Relaxed point defects in CaSn2O3 (Pnma)

Each is one defect in a periodic cell, named by the atoms that it adds and removes. Nearby atoms may have rearranged, and its site needn't be the most stable one. Unless it was free, the lattice is the bulk crystal's, which may come from another functional.

Sn in place of one Ca atom (Ca15O48Sn33, charge +2), loosely relaxed in r2SCAN+rVV10:
96
Lattice="11.4435 0 0 5.7217 0 -10.7741 0 13.9427 0" pbc="T T T"
Sn 7.063 8.404 -10.754
Sn 12.782 8.399 -10.76
Sn 7.063 12.505 -10.754
Sn 12.782 12.512 -10.759
Sn 6.91 3.484 -10.553
Ca 12.728 3.484 -10.552
O 12.499 10.455 -10.152
O 6.772 10.455 -10.142
O 8.388 2.131 -9.777
O 8.385 4.839 -9.777
O 14.29 2.001 -9.578
O 14.289 4.969 -9.578
O 5.78 2.088 -9.39
O 5.78 4.882 -9.39
O 11.338 1.963 -9.264
O 11.338 5.005 -9.262
O 9.635 10.457 -8.719
O 15.36 10.456 -8.723
Ca 9.91 3.485 -8.251
Ca 15.558 3.486 -8.237
Sn 7.283 1.425 -8.1
Sn 12.936 1.398 -8.069
Sn 7.284 5.544 -8.098
Sn 12.936 5.567 -8.067
Sn 9.91 8.397 -8.11
Sn 15.643 8.401 -8.109
Sn 9.91 12.516 -8.109
Sn 15.643 12.512 -8.109
Ca 7.28 10.456 -7.88
Ca 12.997 10.455 -7.893
O 7.55 3.484 -7.459
O 13.216 3.483 -7.48
O 5.764 8.939 -6.903
O 11.483 8.939 -6.91
O 5.764 11.973 -6.903
O 11.484 11.973 -6.91
O 8.624 8.948 -6.573
O 14.347 8.951 -6.584
O 8.623 11.964 -6.573
O 14.347 11.959 -6.584
O 4.639 3.487 -5.989
O 10.406 3.487 -6.005
Ca 4.423 10.455 -5.591
Ca 10.147 10.455 -5.597
Sn 10.117 1.416 -5.386
Sn 10.118 5.557 -5.383
Sn 7.062 8.403 -5.36
Sn 12.784 8.401 -5.377
Sn 7.061 12.506 -5.359
Sn 12.785 12.508 -5.376
Sn 4.365 1.42 -5.336
Sn 4.365 5.553 -5.332
Ca 7.018 3.485 -5.181
Ca 12.747 3.485 -5.197
O 6.77 10.455 -4.755
O 12.495 10.455 -4.764
O 8.546 1.991 -4.201
O 8.546 4.978 -4.199
O 2.809 2.024 -4.102
O 2.809 4.944 -4.099
O 5.699 1.995 -3.842
O 11.428 1.989 -3.848
O 5.699 4.973 -3.84
O 11.429 4.979 -3.846
O 3.908 10.457 -3.336
O 9.63 10.457 -3.341
Ca 4.184 3.483 -2.865
Ca 9.898 3.484 -2.909
Sn 1.508 1.301 -2.671
Sn 7.277 1.422 -2.654
Sn 7.277 5.543 -2.651
Sn 1.508 5.663 -2.665
Sn 4.193 8.405 -2.724
Sn 9.915 8.409 -2.732
Sn 4.194 12.509 -2.724
Sn 9.915 12.505 -2.731
Ca 1.558 10.455 -2.503
Ca 7.278 10.455 -2.494
O 7.633 3.483 -1.995
O 1.798 3.484 -1.724
O 5.761 8.941 -1.518
O 11.485 8.94 -1.518
O 5.762 11.971 -1.519
O 11.486 11.971 -1.518
O 8.629 8.947 -1.188
O 2.904 8.952 -1.184
O 2.904 11.959 -1.184
O 8.629 11.964 -1.188
O 4.744 3.485 -0.658
O 10.606 3.485 -0.651
Ca 4.427 10.456 -0.201
Ca 10.144 10.456 -0.207
Sn 4.372 1.446 -0.082
Sn 4.372 5.523 -0.078
Sn 10.059 1.366 -0.04
Sn 10.059 5.606 -0.038

Sn in place of one Ca atom (Ca15O48Sn33), loosely relaxed in r2SCAN+rVV10:
96
Lattice="11.4435 0 0 5.7217 0 -10.7741 0 13.9427 0" pbc="T T T"
Sn 12.784 8.396 -10.752
Sn 7.065 12.524 -10.772
Sn 12.784 12.517 -10.763
Sn 7.129 3.595 -10.659
Sn 10.111 5.622 -10.725
Sn 15.844 5.578 -10.713
Sn 7.063 8.396 -10.747
Ca 12.762 3.517 -10.577
O 6.773 10.465 -10.145
O 12.492 10.459 -10.142
O 8.493 2.071 -9.655
O 14.234 1.975 -9.578
O 14.23 5.022 -9.568
O 8.588 5.078 -9.428
O 11.373 2.009 -9.278
O 5.678 2.054 -9.281
O 11.414 4.998 -9.236
O 5.564 5.106 -9.038
O 9.632 10.466 -8.724
O 15.352 10.474 -8.721
Ca 15.563 3.49 -8.255
Ca 9.897 3.509 -8.236
Sn 7.231 1.449 -8.081
Sn 12.932 1.422 -8.061
Sn 9.922 8.404 -8.112
Sn 15.631 8.406 -8.115
Sn 9.915 12.527 -8.108
Sn 15.644 12.531 -8.104
Sn 12.964 5.552 -8.019
Sn 7.222 5.541 -7.914
Ca 7.285 10.461 -7.889
Ca 13.008 10.465 -7.888
O 7.551 3.46 -7.394
O 13.236 3.477 -7.426
O 5.765 8.948 -6.914
O 11.488 8.958 -6.906
O 5.768 11.962 -6.906
O 11.484 11.965 -6.907
O 8.629 8.96 -6.579
O 14.348 8.965 -6.573
O 8.629 11.959 -6.572
O 14.352 11.963 -6.569
O 4.687 3.494 -6.015
O 10.392 3.5 -5.989
Ca 4.432 10.455 -5.593
Ca 10.149 10.457 -5.588
Sn 4.409 1.417 -5.464
Sn 10.085 1.423 -5.423
Sn 4.386 5.557 -5.399
Sn 10.107 5.559 -5.361
Sn 7.063 8.392 -5.378
Sn 12.784 8.396 -5.373
Sn 7.062 12.515 -5.37
Sn 12.781 12.514 -5.372
Ca 12.73 3.469 -5.167
Ca 7.014 3.483 -5.15
O 6.772 10.457 -4.759
O 12.492 10.458 -4.755
O 2.819 1.926 -4.294
O 8.53 1.97 -4.2
O 2.819 4.967 -4.211
O 8.54 4.979 -4.166
O 5.669 1.941 -3.889
O 11.387 1.938 -3.89
O 5.671 4.992 -3.857
O 11.399 4.977 -3.827
O 3.909 10.445 -3.341
O 9.631 10.446 -3.336
Ca 4.159 3.448 -2.922
Ca 9.869 3.458 -2.88
Sn 1.544 1.304 -2.763
Sn 7.233 1.394 -2.675
Sn 1.548 5.516 -2.663
Sn 4.197 8.391 -2.713
Sn 9.92 8.389 -2.71
Sn 4.197 12.506 -2.732
Sn 9.916 12.509 -2.724
Sn 7.233 5.531 -2.643
Ca 1.565 10.447 -2.5
Ca 7.287 10.449 -2.503
O 1.846 3.353 -2.168
O 7.474 3.456 -2.075
O 11.491 8.946 -1.513
O 5.768 8.951 -1.517
O 5.766 11.96 -1.525
O 11.486 11.953 -1.525
O 2.906 8.955 -1.179
O 8.629 8.956 -1.179
O 2.911 11.949 -1.193
O 8.629 11.95 -1.186
O 10.209 3.519 -0.604
O 4.629 3.568 -0.636
Ca 4.43 10.457 -0.203
Ca 10.153 10.457 -0.199
Sn 4.379 1.501 -0.062
Sn 10.087 1.466 -0.023

Sn in place of one Ca atom (Ca31O96Sn65, charge +1, atomic moments summing to 0.8 μB), relaxed in r2SCAN+rVV10:
192
Lattice="11.4435 0 10.7741 -11.4435 0 10.7741 0 -13.9427 10.7741" pbc="T T T"
Sn -1.521 -1.423 2.674
O 0.042 -1.976 3.881
O -2.821 -1.972 4.202
Ca -1.304 -3.484 5.188
Sn -4.389 -1.423 5.408
Sn 1.334 -1.432 5.42
O 1.041 -3.488 6.028
O -1.818 -3.487 7.445
O 3.902 -3.491 7.445
Sn 1.503 -8.363 8.129
Sn -1.527 -5.541 8.057
Sn -7.25 -1.434 8.053
Sn -1.526 -1.426 8.059
Sn 4.194 -1.429 8.059
Ca -4.164 -3.486 8.28
Ca 1.559 -3.488 8.285
O -5.682 -4.992 9.268
O 0.039 -4.997 9.267
O -5.684 -1.977 9.26
O 0.039 -1.981 9.264
O 5.761 -1.981 9.262
O -2.821 -4.991 9.593
O 2.9 -4.992 9.598
O -8.542 -1.982 9.591
O -2.823 -1.98 9.59
O 2.9 -1.981 9.592
O -1.026 -10.428 10.146
Ca -7.023 -3.483 10.577
Ca -1.302 -3.485 10.575
Ca 4.42 -3.486 10.576
Sn 4.371 -8.38 10.758
Sn -1.374 -8.338 10.776
Sn -4.386 -5.541 10.801
Sn 1.335 -5.541 10.803
Sn -10.109 -1.422 10.788
Sn -4.389 -1.421 10.793
Sn 1.335 -1.421 10.795
Sn 7.057 -1.424 10.793
Sn 1.25 -10.398 10.951
O -4.678 -3.481 11.41
O 1.042 -3.487 11.411
O 6.765 -3.482 11.41
O 2.72 -11.83 11.865
O -2.885 -11.954 11.986
O 2.759 -8.995 11.955
O -2.901 -8.946 11.988
O 0.03 -11.842 12.183
O -0.013 -8.992 12.282
O 5.642 -8.936 12.306
O -7.54 -3.479 12.834
O -1.817 -3.501 12.832
O 3.903 -3.496 12.833
O 9.629 -3.475 12.833
Ca -1.603 -10.449 13.299
Ca 4.173 -10.441 13.312
Sn -7.251 -5.542 13.448
Sn -7.253 -1.422 13.448
Sn -1.527 -1.433 13.44
Sn 4.194 -1.432 13.442
Sn 1.523 -12.488 13.477
Sn -4.221 -8.387 13.517
Sn 1.52 -8.402 13.548
Sn 7.224 -8.385 13.509
Sn -1.525 -5.55 13.454
Sn 4.194 -5.549 13.454
Ca -9.885 -3.481 13.669
Ca -4.166 -3.489 13.668
Ca 1.558 -3.492 13.668
Ca 7.281 -3.483 13.668
O -3.922 -10.456 14.119
O 1.821 -10.462 14.15
O -5.684 -1.977 14.646
O 0.037 -1.984 14.646
O 5.76 -1.979 14.648
O -11.405 -4.991 14.655
O -5.685 -4.995 14.655
O 0.04 -4.998 14.658
O 5.762 -4.994 14.652
O -8.545 -4.986 14.982
O -2.824 -4.996 14.981
O 2.898 -4.995 14.987
O 8.622 -4.987 14.979
O -8.546 -1.975 14.983
O -2.824 -1.982 14.972
O 2.899 -1.984 14.976
O -1.047 -10.458 15.537
O -6.794 -10.459 15.554
O 4.664 -10.454 15.557
Ca -7.023 -3.483 15.963
Ca -1.305 -3.486 15.961
Ca 4.422 -3.486 15.962
Sn -1.345 -12.52 16.16
Sn 4.371 -12.52 16.168
Sn -7.095 -8.4 16.173
Sn -1.347 -8.395 16.161
Sn 4.374 -8.389 16.174
Sn 10.099 -8.389 16.162
Sn -10.109 -5.547 16.185
Sn -4.39 -5.544 16.19
Sn 1.335 -5.538 16.198
Sn 7.059 -5.544 16.186
Sn -4.387 -1.421 16.179
Sn 1.333 -1.424 16.175
Ca -4.441 -10.459 16.379
Ca 1.284 -10.458 16.412
Ca 7.006 -10.457 16.373
O -4.678 -3.481 16.795
O 1.04 -3.478 16.801
O 6.767 -3.483 16.796
O -2.914 -11.963 17.355
O 2.804 -11.967 17.372
O 8.526 -11.965 17.359
O -8.648 -8.985 17.405
O -2.918 -8.954 17.356
O 8.533 -8.955 17.362
O 2.806 -8.948 17.372
O -5.776 -11.972 17.686
O -0.058 -11.965 17.7
O 5.668 -11.959 17.698
O -5.782 -8.955 17.689
O 5.674 -8.954 17.701
O 11.395 -8.959 17.707
O -0.058 -8.949 17.697
O -1.82 -3.494 18.218
O 3.904 -3.491 18.218
Ca 9.868 -10.465 18.65
Ca -7.288 -10.473 18.661
Ca -1.577 -10.457 18.681
Ca 4.143 -10.456 18.681
Sn -1.527 -5.553 18.841
Sn 4.195 -5.55 18.84
Sn -7.251 -5.547 18.835
Sn -1.527 -1.439 18.823
Sn -4.206 -12.524 18.89
Sn 1.508 -12.523 18.906
Sn 7.236 -12.52 18.897
Sn -4.212 -8.4 18.891
Sn 1.508 -8.392 18.905
Sn 7.243 -8.404 18.902
Ca -4.165 -3.489 19.054
Ca 1.559 -3.491 19.058
O -3.919 -10.462 19.504
O 1.795 -10.458 19.511
O 7.551 -10.464 19.53
O -9.638 -10.54 19.594
O -5.685 -4.994 20.04
O 0.038 -4.993 20.045
O 0.037 -1.982 20.033
O -2.823 -4.991 20.371
O 2.9 -4.991 20.373
O -2.821 -1.978 20.361
O -1.07 -10.455 20.939
O 4.668 -10.456 20.935
O -6.754 -10.42 20.905
Ca -1.302 -3.483 21.35
Sn -7.081 -12.464 21.493
Sn -1.361 -12.52 21.547
Sn 4.367 -12.52 21.546
Sn 10.066 -12.517 21.505
Sn -1.355 -8.39 21.549
Sn 4.364 -8.393 21.546
Sn -4.389 -5.543 21.574
Sn 1.335 -5.542 21.579
Ca 1.274 -10.456 21.771
Ca 6.997 -10.451 21.778
Ca -4.43 -10.443 21.761
O 1.043 -3.473 22.186
O -2.937 -11.96 22.745
O -2.928 -8.944 22.75
O 2.803 -11.96 22.751
O 2.801 -8.953 22.751
O -5.824 -11.953 23.065
O -0.068 -11.963 23.083
O 5.673 -11.96 23.078
O -0.065 -8.949 23.085
O 5.667 -8.948 23.081
Ca -1.586 -10.457 24.063
Ca 4.139 -10.457 24.063
Sn -1.525 -5.54 24.221
Sn -4.238 -12.52 24.268
Sn 1.504 -12.519 24.281
Sn 7.232 -12.522 24.284
Sn 1.506 -8.395 24.285
O -3.949 -10.456 24.881
O 1.795 -10.458 24.899
O -1.069 -10.457 26.329
Sn -1.356 -12.529 26.928
Sn 4.364 -12.525 26.932
Ca 1.277 -10.468 27.152
O 2.799 -11.964 28.148
O -0.052 -11.978 28.465
Sn 1.507 -12.635 29.63
